Relaxed surfaces of BPt2 (Pa-3)

Miller indices refer to the conventional cell with roughly a = 5.3 Å. A slab's termination, or an adsorbate's site, needn't be the most stable one. Unless it was free, the lattice is the bulk crystal's, which may come from another functional.

A (210) slab (16 B and 32 Pt atoms), relaxed in RPBE:
48
Lattice="5.4015 0 0 0 12.0781 0 0 0 23.8825" pbc="T T F"
B 5.261 11.356 7.883
Pt 1.384 0.714 7.964
Pt 4.099 1.028 8.069
Pt 4.334 7.286 8.133
Pt 3.329 10.409 8.203
Pt 4.737 4.362 8.334
Pt 1.641 6.498 8.392
B 2.544 8.391 8.401
B 0.3 2.477 8.463
Pt 0.627 9.493 8.545
Pt 2.073 3.704 8.676
B 2.694 0.006 9.475
B 5.315 6.013 9.541
Pt 4.538 2.453 10.427
Pt 3.477 8.617 10.448
Pt 3.454 5.716 10.644
B 0.024 9.63 10.648
B 2.66 3.657 10.698
Pt 4.492 11.616 10.732
Pt 1.837 1.616 10.771
Pt 0.775 7.618 10.867
Pt 1.782 10.841 11.025
Pt 0.756 4.705 11.133
B 0 1.15 11.904
B 2.701 7.305 11.978
Pt 3.457 3.749 12.749
Pt 4.483 9.691 12.858
Pt 3.476 0.837 13.016
Pt 4.537 6.838 13.111
Pt 0.753 2.738 13.239
B 5.361 4.797 13.184
Pt 1.791 8.917 13.15
B 2.724 10.902 13.234
Pt 0.776 11.916 13.434
Pt 1.837 6.002 13.455
B 2.614 2.442 14.341
B 5.395 8.449 14.408
Pt 4.774 4.751 15.207
Pt 3.328 11.04 15.337
B 3.001 5.978 15.419
B 5.245 0.063 15.482
Pt 4.342 1.957 15.491
Pt 2.037 4.093 15.548
Pt 1.633 1.168 15.75
Pt 0.628 10.124 15.68
Pt 1.398 7.426 15.813
Pt 4.084 7.741 15.919
B 2.56 9.177 15.999

A (210) slab with H added as an adsorbate (32 B, 1 H and 64 Pt atoms), relaxed in RPBE with the first 50 atoms held:
97
Lattice="10.803 0 0 0 12.0781 0 0 0 23.8825" pbc="T T F"
B 5.261 11.356 6.633
B 10.663 11.356 6.633
Pt 1.384 0.714 6.714
Pt 6.785 0.714 6.714
Pt 4.099 1.028 6.819
Pt 9.501 1.028 6.819
Pt 4.334 7.286 6.883
Pt 9.736 7.286 6.883
Pt 3.329 10.409 6.953
Pt 8.731 10.409 6.953
Pt 4.737 4.362 7.084
Pt 10.139 4.362 7.084
Pt 1.641 6.498 7.142
Pt 7.043 6.498 7.142
B 0.3 2.477 7.213
B 5.702 2.477 7.213
B 2.544 8.391 7.151
B 7.945 8.391 7.151
Pt 0.627 9.493 7.295
Pt 6.029 9.493 7.295
Pt 2.073 3.704 7.426
Pt 7.474 3.704 7.426
B 2.694 0.006 8.225
B 8.096 0.006 8.225
B 5.315 6.013 8.291
B 10.717 6.013 8.291
Pt 4.538 2.453 9.177
Pt 9.94 2.453 9.177
Pt 3.477 8.617 9.198
Pt 8.878 8.617 9.198
B 2.66 3.657 9.448
B 8.061 3.657 9.448
Pt 3.454 5.716 9.394
Pt 8.855 5.716 9.394
B 0.024 9.63 9.398
B 5.425 9.63 9.398
Pt 1.837 1.616 9.521
Pt 7.238 1.616 9.521
Pt 4.492 11.616 9.482
Pt 9.894 11.616 9.482
Pt 0.775 7.618 9.617
Pt 6.176 7.618 9.617
Pt 1.782 10.841 9.775
Pt 7.184 10.841 9.775
Pt 0.756 4.705 9.883
Pt 6.158 4.705 9.883
B 0 1.15 10.654
B 5.402 1.15 10.654
B 2.701 7.305 10.728
B 8.103 7.305 10.728
Pt 3.456 3.757 11.501
Pt 8.86 3.755 11.499
Pt 4.478 9.703 11.608
Pt 9.887 9.708 11.608
Pt 3.471 0.843 11.763
Pt 8.888 0.842 11.77
B 5.362 4.804 11.934
B 10.758 4.806 11.934
Pt 4.53 6.846 11.865
Pt 9.94 6.852 11.862
Pt 1.786 8.916 11.896
Pt 7.192 8.924 11.897
Pt 0.751 2.743 11.974
Pt 6.155 2.741 11.979
B 2.711 10.909 11.98
B 8.124 10.91 11.991
Pt 1.837 5.99 12.228
Pt 7.238 6.01 12.198
Pt 0.783 11.939 12.222
Pt 6.182 11.917 12.185
B 2.609 2.432 13.068
B 8.01 2.456 13.093
B 5.394 8.462 13.153
B 10.798 8.466 13.159
Pt 4.764 4.758 13.952
Pt 10.169 4.764 13.952
Pt 8.714 11.049 14.092
Pt 3.296 11.086 14.084
B 5.238 0.066 14.226
Pt 4.339 1.955 14.231
B 3.006 6.009 14.177
B 8.403 5.993 14.166
B 10.642 0.078 14.256
Pt 9.718 1.955 14.252
Pt 2.055 4.083 14.341
Pt 7.428 4.113 14.292
Pt 0.614 10.145 14.439
Pt 6 10.131 14.446
Pt 7.019 1.182 14.496
Pt 1.614 1.253 14.593
Pt 6.794 7.436 14.553
Pt 1.396 7.453 14.562
Pt 4.077 7.78 14.671
Pt 9.479 7.765 14.665
B 7.939 9.192 14.744
B 2.551 9.212 14.756
H 1.495 2.731 15.476

A (210) slab with H added as an adsorbate (32 B, 1 H and 64 Pt atoms), relaxed in RPBE with the first 50 atoms held:
97
Lattice="10.803 0 0 0 12.0781 0 0 0 23.8825" pbc="T T F"
B 5.261 11.356 6.633
B 10.663 11.356 6.633
Pt 1.384 0.714 6.714
Pt 6.785 0.714 6.714
Pt 4.099 1.028 6.819
Pt 9.501 1.028 6.819
Pt 4.334 7.286 6.883
Pt 9.736 7.286 6.883
Pt 3.329 10.409 6.953
Pt 8.731 10.409 6.953
Pt 4.737 4.362 7.084
Pt 10.139 4.362 7.084
Pt 1.641 6.498 7.142
Pt 7.043 6.498 7.142
B 0.3 2.477 7.213
B 5.702 2.477 7.213
B 2.544 8.391 7.151
B 7.945 8.391 7.151
Pt 0.627 9.493 7.295
Pt 6.029 9.493 7.295
Pt 2.073 3.704 7.426
Pt 7.474 3.704 7.426
B 2.694 0.006 8.225
B 8.096 0.006 8.225
B 5.315 6.013 8.291
B 10.717 6.013 8.291
Pt 4.538 2.453 9.177
Pt 9.94 2.453 9.177
Pt 3.477 8.617 9.198
Pt 8.878 8.617 9.198
B 2.66 3.657 9.448
B 8.061 3.657 9.448
Pt 3.454 5.716 9.394
Pt 8.855 5.716 9.394
B 0.024 9.63 9.398
B 5.425 9.63 9.398
Pt 1.837 1.616 9.521
Pt 7.238 1.616 9.521
Pt 4.492 11.616 9.482
Pt 9.894 11.616 9.482
Pt 0.775 7.618 9.617
Pt 6.176 7.618 9.617
Pt 1.782 10.841 9.775
Pt 7.184 10.841 9.775
Pt 0.756 4.705 9.883
Pt 6.158 4.705 9.883
B 0 1.15 10.654
B 5.402 1.15 10.654
B 2.701 7.305 10.728
B 8.103 7.305 10.728
Pt 8.862 3.75 11.496
Pt 3.459 3.755 11.5
Pt 4.478 9.696 11.604
Pt 9.884 9.693 11.611
Pt 8.883 0.834 11.775
Pt 3.463 0.851 11.778
B 5.364 4.798 11.934
B 10.772 4.79 11.939
Pt 4.536 6.84 11.864
Pt 9.939 6.835 11.862
Pt 1.786 8.919 11.896
Pt 7.19 8.921 11.896
Pt 0.753 2.73 11.994
Pt 6.159 2.737 11.98
B 2.71 10.913 11.959
B 8.123 10.903 11.992
Pt 1.839 6.011 12.206
Pt 7.241 6.003 12.202
Pt 0.773 11.925 12.205
Pt 6.176 11.914 12.181
B 8.022 2.449 13.092
B 2.616 2.461 13.093
B 10.8 8.447 13.159
B 5.394 8.458 13.155
Pt 4.78 4.746 13.954
Pt 10.169 4.745 13.954
Pt 3.294 11.046 14.065
Pt 8.708 11.04 14.095
B 5.221 0.064 14.206
B 10.636 0.056 14.235
B 3.016 5.994 14.163
B 8.398 5.978 14.168
Pt 9.711 1.944 14.264
Pt 4.323 1.958 14.253
Pt 2.043 4.12 14.295
Pt 7.435 4.095 14.298
Pt 0.602 10.111 14.443
Pt 6.002 10.129 14.437
Pt 7.007 1.174 14.491
Pt 1.595 1.195 14.569
Pt 1.393 7.423 14.565
Pt 6.791 7.431 14.554
Pt 9.477 7.742 14.664
Pt 4.077 7.762 14.668
B 2.542 9.184 14.744
B 7.945 9.179 14.741
H 1.619 1.743 16.05

A (210) slab with S added as an adsorbate (32 B, 64 Pt and 1 S atoms), relaxed in RPBE with the first 50 atoms held:
97
Lattice="10.803 0 0 0 12.0781 0 0 0 23.8825" pbc="T T F"
B 5.261 11.356 6.633
B 10.663 11.356 6.633
Pt 1.384 0.714 6.714
Pt 6.785 0.714 6.714
Pt 4.099 1.028 6.819
Pt 9.501 1.028 6.819
Pt 4.334 7.286 6.883
Pt 9.736 7.286 6.883
Pt 3.329 10.409 6.953
Pt 8.731 10.409 6.953
Pt 4.737 4.362 7.084
Pt 10.139 4.362 7.084
Pt 1.641 6.498 7.142
Pt 7.043 6.498 7.142
B 0.3 2.477 7.213
B 5.702 2.477 7.213
B 2.544 8.391 7.151
B 7.945 8.391 7.151
Pt 0.627 9.493 7.295
Pt 6.029 9.493 7.295
Pt 2.073 3.704 7.426
Pt 7.474 3.704 7.426
B 2.694 0.006 8.225
B 8.096 0.006 8.225
B 5.315 6.013 8.291
B 10.717 6.013 8.291
Pt 4.538 2.453 9.177
Pt 9.94 2.453 9.177
Pt 3.477 8.617 9.198
Pt 8.878 8.617 9.198
B 2.66 3.657 9.448
B 8.061 3.657 9.448
Pt 3.454 5.716 9.394
Pt 8.855 5.716 9.394
B 0.024 9.63 9.398
B 5.425 9.63 9.398
Pt 1.837 1.616 9.521
Pt 7.238 1.616 9.521
Pt 4.492 11.616 9.482
Pt 9.894 11.616 9.482
Pt 0.775 7.618 9.617
Pt 6.176 7.618 9.617
Pt 1.782 10.841 9.775
Pt 7.184 10.841 9.775
Pt 0.756 4.705 9.883
Pt 6.158 4.705 9.883
B 0 1.15 10.654
B 5.402 1.15 10.654
B 2.701 7.305 10.728
B 8.103 7.305 10.728
Pt 3.455 3.76 11.507
Pt 8.841 3.756 11.506
Pt 4.496 9.692 11.597
Pt 9.886 9.706 11.602
Pt 3.517 0.851 11.82
Pt 8.884 0.852 11.767
B 5.358 4.801 11.921
B 10.759 4.798 11.913
Pt 4.524 6.825 11.901
Pt 9.929 6.855 11.872
Pt 1.797 8.923 11.893
Pt 7.198 8.913 11.898
Pt 0.74 2.731 11.983
Pt 6.147 2.756 11.987
B 2.724 10.907 11.957
B 8.126 10.91 11.963
Pt 1.821 6.011 12.203
Pt 7.252 5.995 12.21
Pt 0.781 11.908 12.174
Pt 6.192 11.919 12.207
B 8.01 2.43 13.079
B 2.605 2.455 13.085
B -0.001 8.465 13.147
B 5.407 8.459 13.157
Pt 10.217 4.754 13.937
Pt 4.855 4.968 14.045
B 8.468 6.038 14.122
Pt 3.261 11.048 14.075
Pt 8.629 11.132 14.082
B 5.195 0.026 14.172
B 10.579 0.069 14.211
B 2.994 6.047 14.161
Pt 9.675 1.958 14.295
Pt 2.079 4.128 14.279
Pt 4.271 1.939 14.354
Pt 7.597 4.106 14.438
Pt 1.554 1.201 14.473
Pt 0.536 10.144 14.458
Pt 5.964 10.117 14.471
Pt 6.914 1.283 14.587
Pt 1.371 7.449 14.561
Pt 6.789 7.43 14.55
Pt 9.456 7.828 14.664
Pt 4.044 7.851 14.67
B 7.918 9.235 14.74
B 2.469 9.225 14.782
S 5.715 3.306 15.644

A (210) slab with S added as an adsorbate (32 B, 64 Pt and 1 S atoms), relaxed in RPBE with the first 50 atoms held:
97
Lattice="10.803 0 0 0 12.0781 0 0 0 23.8825" pbc="T T F"
B 5.261 11.356 6.633
B 10.663 11.356 6.633
Pt 1.384 0.714 6.714
Pt 6.785 0.714 6.714
Pt 4.099 1.028 6.819
Pt 9.501 1.028 6.819
Pt 4.334 7.286 6.883
Pt 9.736 7.286 6.883
Pt 3.329 10.409 6.953
Pt 8.731 10.409 6.953
Pt 4.737 4.362 7.084
Pt 10.139 4.362 7.084
Pt 1.641 6.498 7.142
Pt 7.043 6.498 7.142
B 0.3 2.477 7.213
B 5.702 2.477 7.213
B 2.544 8.391 7.151
B 7.945 8.391 7.151
Pt 0.627 9.493 7.295
Pt 6.029 9.493 7.295
Pt 2.073 3.704 7.426
Pt 7.474 3.704 7.426
B 2.694 0.006 8.225
B 8.096 0.006 8.225
B 5.315 6.013 8.291
B 10.717 6.013 8.291
Pt 4.538 2.453 9.177
Pt 9.94 2.453 9.177
Pt 3.477 8.617 9.198
Pt 8.878 8.617 9.198
B 2.66 3.657 9.448
B 8.061 3.657 9.448
Pt 3.454 5.716 9.394
Pt 8.855 5.716 9.394
B 0.024 9.63 9.398
B 5.425 9.63 9.398
Pt 1.837 1.616 9.521
Pt 7.238 1.616 9.521
Pt 4.492 11.616 9.482
Pt 9.894 11.616 9.482
Pt 0.775 7.618 9.617
Pt 6.176 7.618 9.617
Pt 1.782 10.841 9.775
Pt 7.184 10.841 9.775
Pt 0.756 4.705 9.883
Pt 6.158 4.705 9.883
B 0 1.15 10.654
B 5.402 1.15 10.654
B 2.701 7.305 10.728
B 8.103 7.305 10.728
Pt 3.429 3.784 11.504
Pt 8.828 3.758 11.5
Pt 4.488 9.696 11.595
Pt 9.894 9.71 11.608
Pt 8.884 0.846 11.769
Pt 3.497 0.87 11.781
B 5.364 4.807 11.91
B 10.743 4.799 11.935
Pt 4.514 6.852 11.864
Pt 9.934 6.851 11.86
Pt 1.792 8.914 11.889
Pt 7.196 8.925 11.893
B 2.723 10.916 11.92
Pt 6.083 2.72 12.038
Pt 0.735 2.754 12.005
B 8.121 10.912 11.964
Pt 1.81 5.978 12.236
Pt 7.238 6.013 12.201
Pt 6.175 11.912 12.191
Pt 0.8 11.952 12.202
B 2.612 2.45 13.01
B 7.989 2.441 13.074
B 0.006 8.453 13.151
B 5.408 8.468 13.152
Pt 4.834 4.86 13.93
Pt 10.205 4.769 13.967
Pt 3.306 11.04 14.041
Pt 8.686 11.054 14.078
B 5.216 0.071 14.212
B 10.587 0.061 14.182
Pt 9.69 1.966 14.248
B 3.002 6.04 14.167
B 8.421 5.985 14.167
Pt 4.308 2.014 14.348
Pt 7.477 4.096 14.306
Pt 2.096 4.154 14.409
Pt 0.602 10.137 14.419
Pt 1.588 1.155 14.522
Pt 6.989 1.195 14.505
Pt 5.999 10.131 14.455
Pt 6.795 7.429 14.552
Pt 1.391 7.459 14.576
Pt 4.08 7.796 14.67
Pt 9.478 7.76 14.661
B 7.941 9.187 14.741
B 2.535 9.211 14.77
S 2.7 2.559 16.027
